Relaxed structures from a DFT study of S on W's site in free-standing monolayer WS2 (2H) under 4% biaxial tension

They can include metastable forms and reference structures, such as a clean host or a free molecule. Learned potentials proposed many of the starting structures, and made any amorphous part.

A slab (S73W35, charge -1, net moment 1 μB), relaxed in r2SCAN+rVV10:
108
Lattice="19.7807 0 0 -9.8903 17.1306 0 0 0 19" pbc="T T F"
S 3.321 1.917 7.985
S 6.613 1.913 7.978
S 9.9 1.907 7.98
S 13.19 1.901 7.985
S 16.495 1.866 8.004
S -0.027 2.083 7.965
S -1.655 4.841 7.975
S 1.668 4.831 7.971
S 4.964 4.77 7.978
S 8.256 4.765 7.981
S 11.547 4.76 7.982
S 14.843 4.759 7.985
S -3.299 7.636 7.976
S 0.002 7.648 7.974
S 3.301 7.63 7.978
S 6.602 7.618 7.98
S 9.897 7.617 7.981
S 13.19 7.613 7.983
S -4.927 10.455 7.975
S -1.645 10.471 7.977
S 1.637 10.469 7.975
S 4.922 10.451 7.976
S 8.241 10.469 7.985
S 11.544 10.471 7.984
S -6.529 13.276 7.975
S -3.268 13.308 7.974
S -0.006 13.314 7.975
S 3.256 13.3 7.975
S 6.521 13.268 7.98
S 9.864 13.345 8.001
S -8.102 16.062 7.963
S 4.86 16.142 7.98
S 8.058 16.071 7.97
S -4.874 16.159 7.97
S -1.633 16.174 7.978
S 1.622 16.167 7.976
W 6.626 0.002 9.501
W 9.888 -0.001 9.503
S 0.811 0.464 9.501
W 14.848 2.846 9.503
W 4.973 2.871 9.5
W 8.256 2.861 9.502
W 11.544 2.857 9.503
W -1.671 2.958 9.502
W 1.649 2.965 9.5
W 3.317 5.738 9.501
W 6.607 5.718 9.502
W 9.901 5.715 9.503
W 13.194 5.71 9.503
W -3.303 5.751 9.503
W 0.01 5.767 9.502
W -4.939 8.568 9.503
W -1.649 8.58 9.503
W 1.647 8.58 9.503
W 4.945 8.564 9.503
W 8.247 8.566 9.503
W 11.543 8.568 9.503
W -6.561 11.393 9.503
W -3.285 11.412 9.503
W -0.004 11.418 9.504
W 3.274 11.405 9.504
W 6.557 11.385 9.503
W 9.889 11.431 9.503
W -8.17 14.199 9.501
W 4.882 14.238 9.504
W 8.142 14.244 9.503
W -4.894 14.256 9.501
W -1.637 14.267 9.503
W 1.624 14.263 9.504
W -6.5 17.074 9.499
W 3.249 17.116 9.504
W 6.519 17.052 9.503
S 3.321 1.917 11.014
S 6.612 1.913 11.024
S 9.898 1.907 11.025
S 13.189 1.902 11.022
S 16.497 1.867 11.002
S -0.026 2.082 11.036
S -1.654 4.84 11.029
S 1.669 4.83 11.031
S 4.964 4.769 11.024
S 8.255 4.765 11.023
S 11.547 4.76 11.024
S 14.843 4.759 11.022
S -3.299 7.636 11.031
S 0.003 7.646 11.031
S 3.302 7.628 11.027
S 6.602 7.617 11.025
S 9.897 7.617 11.024
S 13.19 7.613 11.024
S 4.923 10.45 11.031
S -4.928 10.455 11.031
S -1.646 10.471 11.029
S 1.637 10.468 11.031
S 8.241 10.469 11.021
S 11.544 10.472 11.021
S -6.529 13.277 11.029
S -3.269 13.309 11.03
S -0.007 13.315 11.031
S 3.256 13.3 11.033
S 6.522 13.268 11.026
S 9.865 13.345 11.003
S -8.102 16.063 11.037
S 4.86 16.143 11.027
S 8.06 16.072 11.035
S -4.876 16.16 11.031
S -1.634 16.175 11.027
S 1.621 16.168 11.031

A slab (S73W35, charge -1, net moment 1 μB), relaxed in HSE06:
108
Lattice="19.7116 0 0 -9.8558 17.0708 0 0 0 19" pbc="T T F"
S 3.315 1.914 7.988
S 6.594 1.908 7.982
S 9.867 1.901 7.983
S 13.145 1.895 7.987
S 16.44 1.857 8.007
S -0.012 2.068 7.974
S 11.509 4.745 7.984
S 14.794 4.743 7.987
S -1.646 4.821 7.978
S 1.666 4.816 7.974
S 4.95 4.756 7.982
S 8.23 4.75 7.984
S -3.285 7.609 7.978
S 0.004 7.62 7.977
S 3.291 7.604 7.98
S 6.581 7.593 7.983
S 9.865 7.592 7.983
S 13.146 7.588 7.985
S -4.909 10.421 7.978
S -1.639 10.434 7.979
S 1.631 10.432 7.977
S 4.904 10.413 7.977
S 8.214 10.433 7.987
S 11.505 10.437 7.987
S -6.506 13.235 7.978
S 6.494 13.218 7.98
S -3.257 13.264 7.977
S -0.006 13.268 7.977
S 3.243 13.252 7.976
S 9.828 13.302 8.005
S -8.076 16.025 7.975
S 8.019 16.009 7.973
S -4.854 16.106 7.974
S -1.626 16.119 7.98
S 1.615 16.111 7.977
S 4.839 16.083 7.98
W 6.606 0.004 9.5
W 9.855 0 9.5
S 0.808 0.462 9.501
W 11.506 2.849 9.5
W 14.797 2.837 9.5
W -1.659 2.945 9.5
W 4.961 2.864 9.5
W 8.231 2.853 9.5
W 1.652 2.957 9.499
W -3.289 5.731 9.501
W 0.014 5.746 9.5
W 3.308 5.72 9.5
W 6.587 5.7 9.5
W 9.87 5.697 9.5
W 13.15 5.69 9.5
W -4.919 8.54 9.501
W -1.641 8.55 9.501
W 4.928 8.534 9.5
W 8.221 8.537 9.5
W 11.504 8.54 9.5
W 1.643 8.551 9.501
W 6.533 11.344 9.5
W -6.537 11.357 9.5
W -3.273 11.374 9.501
W -0.004 11.379 9.501
W 3.262 11.365 9.501
W 9.856 11.392 9.5
W -8.14 14.157 9.499
W -4.875 14.211 9.5
W -1.63 14.218 9.501
W 1.617 14.213 9.501
W 4.862 14.186 9.5
W 8.106 14.188 9.5
W -6.471 17.024 9.499
W 6.487 16.991 9.5
W 3.236 17.056 9.5
S 3.315 1.914 11.01
S 6.593 1.909 11.018
S 9.867 1.901 11.018
S 13.145 1.895 11.013
S 16.44 1.857 10.993
S -0.012 2.063 11.023
S 11.509 4.745 11.017
S 14.794 4.742 11.014
S -1.645 4.82 11.023
S 1.666 4.815 11.026
S 4.95 4.755 11.018
S 8.23 4.75 11.017
S -3.285 7.609 11.024
S 0.004 7.62 11.024
S 3.291 7.604 11.02
S 6.581 7.593 11.018
S 9.865 7.592 11.017
S 13.146 7.588 11.016
S -4.909 10.421 11.024
S -1.639 10.434 11.022
S 1.632 10.432 11.024
S 4.905 10.413 11.024
S 8.214 10.433 11.013
S 11.505 10.437 11.014
S -6.507 13.236 11.023
S 6.494 13.218 11.02
S -3.257 13.265 11.024
S -0.006 13.268 11.024
S 3.243 13.252 11.025
S 9.828 13.302 10.995
S -8.08 16.028 11.022
S 8.02 16.009 11.027
S -4.855 16.106 11.026
S -1.626 16.119 11.02
S 1.615 16.111 11.023
S 4.839 16.083 11.02

A slab (S73W35, charge -2), relaxed in r2SCAN+rVV10:
108
Lattice="19.7807 0 0 -9.8903 17.1306 0 0 0 19" pbc="T T F"
S -8.107 16.044 7.939
S 3.308 1.921 7.991
S 6.602 1.913 7.979
S 9.898 1.903 7.978
S 13.199 1.898 7.983
S 16.522 1.852 8.013
S -0.028 2.1 7.974
S 4.962 4.771 7.976
S 8.255 4.759 7.98
S 11.551 4.753 7.98
S 14.853 4.754 7.983
S -1.65 4.86 7.973
S 1.668 4.85 7.973
S -3.301 7.644 7.973
S 3.301 7.637 7.977
S 6.6 7.613 7.979
S 9.898 7.608 7.978
S 13.192 7.607 7.981
S 0.001 7.662 7.969
S -4.934 10.46 7.972
S -1.65 10.479 7.974
S 1.635 10.475 7.972
S 4.922 10.451 7.971
S 8.234 10.458 7.984
S 11.544 10.461 7.984
S -6.547 13.283 7.973
S -3.28 13.313 7.974
S -0.012 13.318 7.971
S 3.255 13.298 7.972
S 6.531 13.266 7.977
S 9.862 13.31 7.986
S 4.863 16.133 7.978
S 8.068 16.065 7.967
S -4.888 16.162 7.969
S -1.642 16.176 7.977
S 1.62 16.166 7.974
W 6.615 0.004 9.5
W 9.885 -0.001 9.499
S 0.858 0.446 9.5
W 14.861 2.839 9.498
W 4.963 2.876 9.5
W 8.253 2.855 9.499
W 11.545 2.85 9.499
W -1.645 2.983 9.499
W 1.635 2.984 9.5
W 3.321 5.746 9.5
W 6.605 5.714 9.499
W 9.903 5.708 9.499
W 13.199 5.703 9.499
W -3.296 5.76 9.499
W 0.007 5.789 9.499
W -4.942 8.573 9.499
W -1.65 8.59 9.499
W 1.643 8.589 9.499
W 4.945 8.566 9.499
W 8.247 8.556 9.499
W 11.543 8.557 9.499
W -6.565 11.398 9.499
W -3.293 11.415 9.499
W -0.007 11.425 9.499
W 3.274 11.406 9.499
W 6.552 11.387 9.499
W 9.886 11.419 9.499
W 4.886 14.232 9.498
W 8.175 14.201 9.499
W 11.572 14.165 9.5
W -4.91 14.258 9.5
W -1.644 14.268 9.499
W 1.62 14.262 9.498
W 6.537 17.014 9.498
W -6.516 17.065 9.5
W 3.252 17.112 9.498
S 3.308 1.922 11.009
S 6.603 1.913 11.021
S 9.898 1.903 11.02
S 13.199 1.898 11.013
S 16.521 1.852 10.984
S -0.027 2.099 11.025
S 4.963 4.771 11.023
S 8.255 4.759 11.018
S 11.551 4.753 11.017
S 14.853 4.754 11.014
S -1.651 4.859 11.025
S 1.668 4.85 11.027
S -3.301 7.644 11.024
S 3.301 7.637 11.021
S 6.6 7.613 11.02
S 9.898 7.608 11.02
S 13.192 7.607 11.017
S 0 7.662 11.029
S -4.933 10.46 11.026
S -1.65 10.479 11.024
S 1.635 10.475 11.025
S 4.922 10.451 11.026
S 8.234 10.458 11.014
S 11.544 10.461 11.014
S -6.546 13.282 11.026
S -3.28 13.313 11.024
S -0.011 13.318 11.026
S 3.255 13.298 11.025
S 6.531 13.266 11.02
S 9.861 13.31 11.013
S 4.863 16.133 11.018
S 8.068 16.065 11.031
S -4.888 16.161 11.03
S -1.642 16.175 11.021
S 1.62 16.166 11.023
S -8.108 16.044 11.061

A slab (S73W35, charge -2, net moment 2 μB), relaxed in r2SCAN+rVV10:
108
Lattice="19.7807 0 0 -9.8903 17.1306 0 0 0 19" pbc="T T F"
S 3.315 1.913 7.994
S 6.61 1.911 7.981
S 9.899 1.906 7.981
S 13.189 1.9 7.985
S 16.5 1.871 8.01
S -0.047 2.118 7.954
S 1.665 4.845 7.969
S 4.96 4.768 7.981
S 8.253 4.764 7.982
S 11.545 4.761 7.982
S 14.841 4.76 7.985
S -1.656 4.859 7.977
S -3.299 7.641 7.975
S 3.302 7.633 7.978
S 6.601 7.618 7.981
S 9.896 7.617 7.982
S 13.189 7.614 7.982
S 0.003 7.657 7.972
S -4.922 10.452 7.975
S -1.64 10.473 7.975
S 1.64 10.471 7.974
S 4.922 10.451 7.975
S 8.241 10.47 7.985
S 11.543 10.471 7.985
S -6.51 13.266 7.977
S -3.257 13.304 7.972
S -0.002 13.314 7.974
S 3.255 13.299 7.973
S 6.516 13.266 7.979
S 9.87 13.353 8.01
S -8.08 16.03 7.954
S -4.861 16.149 7.969
S 4.858 16.14 7.979
S 8.068 16.078 7.977
S -1.628 16.172 7.978
S 1.622 16.166 7.975
S 0.898 0.517 9.5
W 14.844 2.847 9.501
W 4.97 2.868 9.5
W 8.254 2.859 9.501
W 11.543 2.857 9.501
W -1.667 2.978 9.501
W 1.628 2.985 9.5
W 3.315 5.743 9.501
W 6.604 5.718 9.501
W 9.9 5.715 9.501
W 13.192 5.712 9.501
W -3.306 5.76 9.501
W 0.009 5.783 9.501
W -4.939 8.568 9.502
W -1.647 8.586 9.501
W 1.648 8.585 9.501
W 4.944 8.566 9.501
W 8.247 8.567 9.501
W 11.543 8.567 9.501
W -6.554 11.386 9.501
W -3.278 11.41 9.501
W 0 11.42 9.501
W 3.275 11.407 9.501
W 6.556 11.385 9.501
W 9.889 11.431 9.501
W -8.145 14.196 9.501
W -4.877 14.246 9.501
W 4.878 14.236 9.501
W 8.13 14.248 9.501
W -1.631 14.264 9.501
W 1.626 14.263 9.501
W -6.491 17.047 9.5
W 6.514 17.046 9.501
W -3.259 17.128 9.501
W 0.001 17.128 9.501
W 3.248 17.114 9.501
S 3.316 1.913 11.006
S 6.61 1.911 11.021
S 9.898 1.906 11.021
S 13.189 1.9 11.018
S 16.5 1.871 10.993
S -0.047 2.116 11.046
S 1.666 4.844 11.033
S 4.96 4.767 11.021
S 8.253 4.764 11.02
S 11.545 4.761 11.021
S 14.841 4.76 11.018
S -1.656 4.858 11.025
S -3.299 7.641 11.028
S 3.302 7.633 11.024
S 6.6 7.618 11.021
S 9.896 7.617 11.021
S 13.189 7.614 11.021
S 0.003 7.657 11.03
S -4.922 10.452 11.028
S -1.64 10.473 11.028
S 1.64 10.471 11.029
S 4.922 10.451 11.028
S 8.241 10.47 11.018
S 11.543 10.472 11.018
S -6.51 13.266 11.025
S -3.257 13.304 11.03
S -0.002 13.314 11.028
S 3.255 13.299 11.03
S 6.517 13.266 11.023
S 9.871 13.353 10.992
S -8.081 16.031 11.046
S -4.862 16.15 11.033
S 4.858 16.14 11.023
S 8.068 16.078 11.025
S -1.628 16.173 11.024
S 1.622 16.167 11.028

A slab (S73W35, charge -2), relaxed in HSE06:
108
Lattice="19.7116 0 0 -9.8558 17.0708 0 0 0 19" pbc="T T F"
S 3.304 1.913 7.99
S 6.587 1.909 7.982
S 9.866 1.9 7.984
S 13.149 1.893 7.992
S 16.444 1.855 8.007
S -0.008 2.066 7.977
S 8.229 4.748 7.986
S 11.512 4.743 7.985
S 14.802 4.744 7.99
S -1.64 4.82 7.976
S 1.667 4.821 7.977
S 4.949 4.754 7.981
S -3.282 7.612 7.979
S 0.003 7.624 7.977
S 3.291 7.607 7.983
S 6.58 7.591 7.984
S 9.867 7.59 7.985
S 13.15 7.587 7.988
S -4.909 10.425 7.978
S -1.64 10.439 7.98
S 1.631 10.435 7.978
S 4.906 10.417 7.978
S 8.21 10.429 7.991
S 11.511 10.435 7.99
S -6.518 13.243 7.975
S 6.509 13.226 7.985
S -3.264 13.268 7.979
S -0.009 13.271 7.978
S 3.245 13.254 7.979
S 9.826 13.279 7.996
S -8.087 16.019 7.963
S 8.03 16.009 7.963
S -4.865 16.11 7.976
S -1.631 16.12 7.983
S 1.617 16.111 7.979
S 4.854 16.086 7.985
W 6.599 0.007 9.5
W 9.854 0.001 9.5
S 0.807 0.439 9.5
W 11.504 2.847 9.5
W 14.807 2.835 9.5
W 4.952 2.864 9.5
W 8.228 2.85 9.5
W -1.665 2.951 9.5
W 1.645 2.96 9.499
W -3.276 5.735 9.5
W 3.311 5.721 9.5
W 6.585 5.698 9.5
W 9.871 5.695 9.5
W 13.154 5.688 9.5
W 0.012 5.75 9.5
W -4.916 8.544 9.501
W 4.93 8.536 9.5
W 8.22 8.531 9.5
W 11.506 8.536 9.501
W -1.641 8.554 9.501
W 1.64 8.554 9.5
W -6.532 11.366 9.5
W -3.276 11.377 9.501
W -0.004 11.383 9.501
W 3.262 11.365 9.5
W 6.531 11.35 9.5
W 9.857 11.388 9.5
W 11.546 14.128 9.5
W -4.887 14.214 9.5
W -1.635 14.218 9.5
W 1.615 14.214 9.5
W 4.869 14.189 9.5
W 8.142 14.166 9.5
W -6.487 17.02 9.499
W 6.5 17 9.5
W 3.242 17.051 9.5
S 3.304 1.913 11.008
S 6.586 1.909 11.018
S 9.866 1.9 11.017
S 13.149 1.893 11.009
S 16.444 1.855 10.993
S -0.008 2.062 11.019
S 8.229 4.748 11.015
S 11.512 4.743 11.015
S 14.803 4.744 11.01
S -1.64 4.82 11.024
S 1.666 4.82 11.022
S 4.949 4.754 11.019
S -3.282 7.612 11.023
S 0.003 7.623 11.024
S 3.291 7.607 11.018
S 6.58 7.591 11.017
S 9.867 7.59 11.016
S 13.15 7.587 11.013
S -4.909 10.425 11.023
S -1.64 10.439 11.021
S 1.631 10.434 11.023
S 4.906 10.417 11.023
S 8.21 10.429 11.01
S 11.511 10.435 11.01
S -6.518 13.243 11.025
S 6.509 13.226 11.015
S -3.264 13.268 11.022
S -0.009 13.271 11.023
S 3.245 13.254 11.022
S 9.827 13.279 11.005
S -8.091 16.021 11.034
S 8.03 16.01 11.037
S -4.866 16.11 11.024
S -1.631 16.121 11.018
S 1.617 16.111 11.021
S 4.854 16.086 11.016

A slab (S73W35, charge +2), relaxed in rev-vdW-DF2:
108
Lattice="19.801 0 0 -9.9005 17.1482 0 0 0 19" pbc="T T F"
S -1.683 4.844 7.948
S -6.541 13.254 7.948
S -4.849 16.186 7.947
S 6.63 1.924 7.968
S 9.902 1.915 7.96
S 13.172 1.919 7.963
S 16.448 1.935 7.966
S 3.342 1.95 7.963
S 0.031 2.104 7.967
S 4.965 4.794 7.96
S 8.253 4.773 7.961
S 11.538 4.77 7.962
S 14.824 4.781 7.962
S 1.663 4.86 7.965
S -3.311 7.638 7.959
S 6.597 7.624 7.962
S 9.894 7.615 7.961
S 13.192 7.615 7.96
S -0.01 7.656 7.958
S 3.3 7.652 7.957
S -4.934 10.45 7.955
S 11.549 10.446 7.969
S -1.652 10.484 7.959
S 1.637 10.487 7.961
S 4.923 10.464 7.958
S 8.232 10.452 7.96
S -3.281 13.327 7.972
S -0.005 13.337 7.96
S 3.265 13.329 7.96
S 6.522 13.277 7.967
S 9.881 13.281 7.965
S 8.091 16.068 7.967
S -1.615 16.196 7.956
S 1.631 16.197 7.96
S 4.864 16.183 7.95
S -8.292 16.219 8.431
W 6.664 0.005 9.5
W 9.904 0.01 9.5
W 13.16 0.006 9.501
W 3.536 0.065 9.5
S 18.927 0.506 9.499
W 4.971 2.893 9.499
W 8.267 2.873 9.499
W 11.537 2.87 9.5
W 14.804 2.885 9.5
W -1.69 2.988 9.499
W 1.679 2.976 9.498
W 6.607 5.727 9.499
W 9.895 5.72 9.499
W 13.183 5.723 9.5
W 16.475 5.748 9.499
W -0.019 5.771 9.498
W 3.323 5.769 9.498
W -1.661 8.59 9.499
W 1.645 8.592 9.499
W 4.943 8.578 9.499
W 8.244 8.563 9.499
W 11.546 8.553 9.5
W 14.844 8.566 9.5
W -3.295 11.416 9.5
W -0.008 11.437 9.5
W 3.282 11.428 9.5
W 6.566 11.385 9.5
W 9.88 11.398 9.5
W 13.228 11.374 9.5
W 11.614 14.054 9.5
W 8.16 14.207 9.5
W -4.933 14.28 9.5
W -1.634 14.294 9.5
W 1.631 14.291 9.5
W 4.893 14.278 9.5
W 6.469 17.119 9.5
S -8.292 16.219 10.568
S 6.629 1.924 11.03
S 9.902 1.916 11.04
S 13.172 1.919 11.038
S 16.449 1.936 11.033
S 3.341 1.952 11.035
S 0.032 2.105 11.03
S -1.682 4.844 11.05
S 4.964 4.794 11.038
S 8.253 4.773 11.037
S 11.538 4.771 11.038
S 14.825 4.782 11.037
S 1.663 4.86 11.032
S -3.311 7.638 11.039
S 6.597 7.623 11.036
S 9.894 7.614 11.037
S 13.192 7.616 11.039
S -0.01 7.656 11.039
S 3.3 7.652 11.04
S -4.933 10.449 11.044
S 11.549 10.445 11.031
S -1.651 10.484 11.04
S 1.637 10.486 11.037
S 4.923 10.464 11.041
S 8.231 10.452 11.039
S -3.281 13.326 11.028
S -0.005 13.336 11.04
S 3.264 13.328 11.041
S 6.523 13.276 11.033
S 9.881 13.281 11.035
S 8.092 16.069 11.031
S -1.616 16.196 11.045
S 1.631 16.197 11.04
S -6.541 13.254 11.053
S -4.849 16.186 11.053
S 4.865 16.183 11.05

A slab (S73W35, charge +1, net moment 1 μB), relaxed in rev-vdW-DF2:
108
Lattice="19.801 0 0 -9.9005 17.1482 0 0 0 19" pbc="T T F"
S 3.331 1.924 7.973
S 6.623 1.917 7.967
S 9.912 1.911 7.969
S 13.205 1.906 7.971
S 16.518 1.879 7.991
S -0.033 2.098 7.962
S 1.673 4.837 7.956
S 4.971 4.777 7.967
S 8.265 4.772 7.969
S 11.56 4.768 7.969
S 14.856 4.766 7.97
S -1.66 4.85 7.965
S -3.303 7.645 7.962
S 3.306 7.637 7.964
S 6.611 7.628 7.968
S 9.909 7.626 7.969
S 13.203 7.623 7.968
S 0.003 7.653 7.961
S -4.932 10.465 7.962
S -1.648 10.481 7.964
S 1.64 10.479 7.963
S 4.929 10.461 7.963
S 8.253 10.482 7.97
S 11.555 10.482 7.97
S -6.531 13.286 7.965
S -3.272 13.325 7.962
S -0.006 13.329 7.963
S 3.261 13.315 7.962
S 6.528 13.281 7.965
S 9.885 13.364 7.991
S -8.103 16.07 7.963
S 8.073 16.093 7.968
S -4.876 16.179 7.955
S -1.634 16.194 7.965
S 1.624 16.187 7.963
S 4.865 16.161 7.965
W 6.635 0.005 9.5
W 9.899 0.002 9.5
S 0.82 0.471 9.5
W 4.983 2.877 9.5
W 8.268 2.866 9.5
W 11.56 2.864 9.5
W 14.861 2.853 9.5
W -1.662 2.96 9.499
W 1.663 2.974 9.5
W 3.321 5.745 9.5
W 6.616 5.727 9.5
W 9.912 5.723 9.5
W 13.208 5.718 9.5
W -3.313 5.759 9.5
W 0.012 5.77 9.5
W -4.947 8.576 9.5
W -1.65 8.587 9.5
W 1.652 8.587 9.5
W 4.951 8.572 9.5
W 8.26 8.579 9.5
W 11.556 8.578 9.5
W -6.57 11.399 9.5
W -3.289 11.426 9.5
W -0.005 11.43 9.5
W 3.281 11.418 9.5
W 6.57 11.396 9.499
W 9.901 11.442 9.5
W -8.169 14.226 9.5
W -4.899 14.275 9.5
W -1.639 14.285 9.5
W 1.628 14.281 9.5
W 4.889 14.255 9.5
W 8.148 14.268 9.5
W -6.495 17.102 9.5
W 3.254 17.14 9.5
W 6.531 17.069 9.499
S 3.331 1.924 11.026
S 6.623 1.917 11.033
S 9.912 1.911 11.031
S 13.205 1.906 11.029
S 16.518 1.878 11.008
S -0.033 2.098 11.038
S -1.66 4.85 11.034
S 1.673 4.837 11.044
S 4.971 4.777 11.033
S 8.265 4.772 11.031
S 11.56 4.768 11.031
S 14.856 4.765 11.029
S -3.303 7.645 11.038
S 3.306 7.637 11.035
S 6.611 7.628 11.031
S 9.909 7.626 11.031
S 13.203 7.622 11.031
S 0.003 7.653 11.038
S -4.932 10.465 11.038
S -1.648 10.481 11.036
S 1.64 10.479 11.036
S 4.929 10.461 11.036
S 8.253 10.482 11.029
S 11.555 10.482 11.029
S -6.531 13.286 11.035
S -3.272 13.325 11.038
S -0.006 13.329 11.036
S 3.261 13.315 11.037
S 6.528 13.28 11.034
S 9.885 13.364 11.009
S -8.103 16.071 11.037
S 8.074 16.092 11.03
S -4.876 16.179 11.045
S -1.634 16.194 11.035
S 1.624 16.187 11.036
S 4.866 16.161 11.034

A slab (S73W35), relaxed in rev-vdW-DF2:
108
Lattice="19.801 0 0 -9.9005 17.1482 0 0 0 19" pbc="T T F"
S 3.332 1.924 7.974
S 6.625 1.917 7.966
S 9.912 1.911 7.966
S 13.203 1.906 7.968
S 16.514 1.878 7.991
S -0.034 2.098 7.963
S 1.674 4.84 7.955
S 4.973 4.779 7.966
S 8.266 4.773 7.966
S 11.558 4.767 7.966
S 14.853 4.766 7.968
S -1.661 4.852 7.967
S -3.304 7.646 7.96
S 3.307 7.639 7.963
S 6.611 7.629 7.966
S 9.908 7.626 7.966
S 13.202 7.622 7.966
S 0.004 7.655 7.96
S -4.931 10.464 7.96
S -1.646 10.482 7.962
S 1.641 10.48 7.96
S 4.929 10.462 7.961
S 8.252 10.481 7.968
S 11.554 10.48 7.968
S -6.529 13.283 7.967
S -3.269 13.324 7.96
S -0.004 13.329 7.96
S 3.26 13.315 7.958
S 6.525 13.279 7.964
S 9.883 13.362 7.991
S -8.101 16.069 7.963
S 8.074 16.093 7.968
S -4.873 16.178 7.955
S -1.632 16.193 7.963
S 1.624 16.186 7.961
S 4.862 16.16 7.964
W 6.638 0.004 9.5
W 9.9 0.002 9.5
S 0.821 0.475 9.499
W 4.985 2.878 9.5
W 8.269 2.867 9.5
W 11.559 2.863 9.5
W 14.859 2.853 9.5
W -1.666 2.962 9.5
W 1.662 2.976 9.5
W 3.322 5.747 9.5
W 6.618 5.727 9.5
W 9.912 5.723 9.5
W 13.205 5.719 9.5
W -3.316 5.76 9.5
W 0.013 5.773 9.5
W -4.946 8.576 9.5
W -1.65 8.589 9.5
W 1.652 8.589 9.5
W 4.952 8.573 9.5
W 8.258 8.579 9.5
W 11.555 8.576 9.5
W -6.57 11.396 9.5
W -3.288 11.425 9.5
W -0.003 11.431 9.5
W 3.28 11.419 9.5
W 6.569 11.394 9.5
W 9.901 11.442 9.5
W -8.168 14.224 9.5
W -4.895 14.273 9.5
W -1.636 14.285 9.5
W 1.629 14.279 9.5
W 4.887 14.254 9.5
W 8.142 14.269 9.5
W -6.493 17.1 9.5
W 3.251 17.14 9.5
W 6.528 17.065 9.5
S 3.332 1.924 11.026
S 6.625 1.917 11.034
S 9.912 1.911 11.034
S 13.203 1.906 11.032
S 16.514 1.878 11.009
S -0.034 2.098 11.036
S 1.674 4.839 11.045
S 4.973 4.779 11.034
S 8.266 4.773 11.034
S 11.558 4.767 11.034
S 14.853 4.766 11.032
S -1.661 4.852 11.033
S -3.304 7.646 11.04
S 3.307 7.639 11.038
S 6.611 7.629 11.034
S 9.908 7.626 11.034
S 13.202 7.622 11.034
S 0.004 7.655 11.04
S -4.931 10.464 11.04
S -1.646 10.482 11.038
S 1.641 10.48 11.04
S 4.928 10.462 11.04
S 8.252 10.481 11.032
S 11.554 10.48 11.032
S -6.529 13.283 11.033
S -3.269 13.324 11.04
S -0.004 13.329 11.04
S 3.26 13.315 11.042
S 6.525 13.279 11.036
S 9.884 13.362 11.009
S -8.101 16.069 11.036
S 8.074 16.093 11.033
S -4.873 16.178 11.045
S -1.632 16.193 11.037
S 1.624 16.186 11.04
S 4.862 16.16 11.036

A slab (S73W35, charge -1, net moment 1 μB), relaxed in rev-vdW-DF2:
108
Lattice="19.801 0 0 -9.9005 17.1482 0 0 0 19" pbc="T T F"
S 3.32 1.917 7.976
S 6.619 1.915 7.967
S 9.91 1.909 7.969
S 13.204 1.904 7.975
S 16.511 1.874 7.992
S -0.033 2.092 7.952
S -1.658 4.849 7.964
S 1.669 4.838 7.96
S 4.968 4.775 7.967
S 8.264 4.77 7.97
S 11.559 4.766 7.971
S 14.858 4.766 7.974
S -3.301 7.646 7.964
S 3.305 7.639 7.967
S 6.608 7.627 7.969
S 9.908 7.625 7.97
S 13.204 7.622 7.972
S 0.003 7.657 7.963
S -4.93 10.466 7.964
S -1.645 10.483 7.966
S 1.641 10.481 7.964
S 4.929 10.464 7.965
S 8.25 10.481 7.974
S 11.557 10.481 7.974
S -6.533 13.288 7.963
S -3.27 13.322 7.963
S -0.004 13.329 7.964
S 3.263 13.316 7.964
S 6.534 13.286 7.97
S 9.878 13.355 7.989
S -8.108 16.07 7.95
S 8.078 16.095 7.961
S -4.879 16.174 7.959
S -1.634 16.191 7.967
S 1.626 16.184 7.965
S 4.872 16.162 7.97
W 6.634 0.002 9.501
W 9.899 0 9.503
S 0.812 0.465 9.501
W 4.976 2.873 9.5
W 8.264 2.864 9.502
W 11.556 2.86 9.503
W 14.863 2.852 9.504
W -1.677 2.965 9.502
W 1.648 2.969 9.5
W 3.32 5.745 9.501
W 6.613 5.724 9.502
W 9.911 5.721 9.503
W 13.207 5.717 9.503
W -3.306 5.76 9.503
W 0.009 5.774 9.502
W -4.943 8.578 9.503
W -1.65 8.59 9.503
W 1.65 8.59 9.503
W 4.95 8.574 9.503
W 8.256 8.576 9.503
W 11.556 8.577 9.503
W -6.565 11.404 9.503
W -3.287 11.425 9.503
W -0.002 11.431 9.504
W 3.28 11.419 9.504
W 6.566 11.399 9.503
W 9.901 11.442 9.503
W -8.178 14.209 9.501
W -4.899 14.269 9.502
W -1.638 14.282 9.503
W 1.628 14.279 9.504
W 4.892 14.256 9.504
W 8.161 14.261 9.503
W -6.507 17.09 9.499
W 3.255 17.135 9.504
W 6.533 17.077 9.503
S 3.32 1.917 11.024
S 6.617 1.915 11.034
S 9.909 1.909 11.036
S 13.204 1.904 11.032
S 16.512 1.875 11.014
S -0.032 2.091 11.049
S -1.657 4.848 11.041
S 1.669 4.836 11.042
S 4.967 4.773 11.035
S 8.263 4.77 11.034
S 11.558 4.766 11.035
S 14.858 4.766 11.032
S -3.301 7.646 11.042
S 3.305 7.638 11.038
S 6.608 7.626 11.035
S 9.907 7.625 11.035
S 13.204 7.622 11.035
S 0.003 7.656 11.042
S -4.93 10.466 11.042
S -1.646 10.483 11.041
S 1.641 10.481 11.043
S 4.929 10.463 11.042
S 8.25 10.48 11.032
S 11.557 10.482 11.032
S -6.533 13.289 11.04
S -3.271 13.323 11.042
S -0.005 13.329 11.043
S 3.263 13.316 11.043
S 6.534 13.286 11.037
S 9.88 13.356 11.015
S -8.108 16.071 11.05
S 8.08 16.096 11.044
S -4.88 16.175 11.042
S -1.635 16.192 11.038
S 1.625 16.185 11.042
S 4.873 16.163 11.037
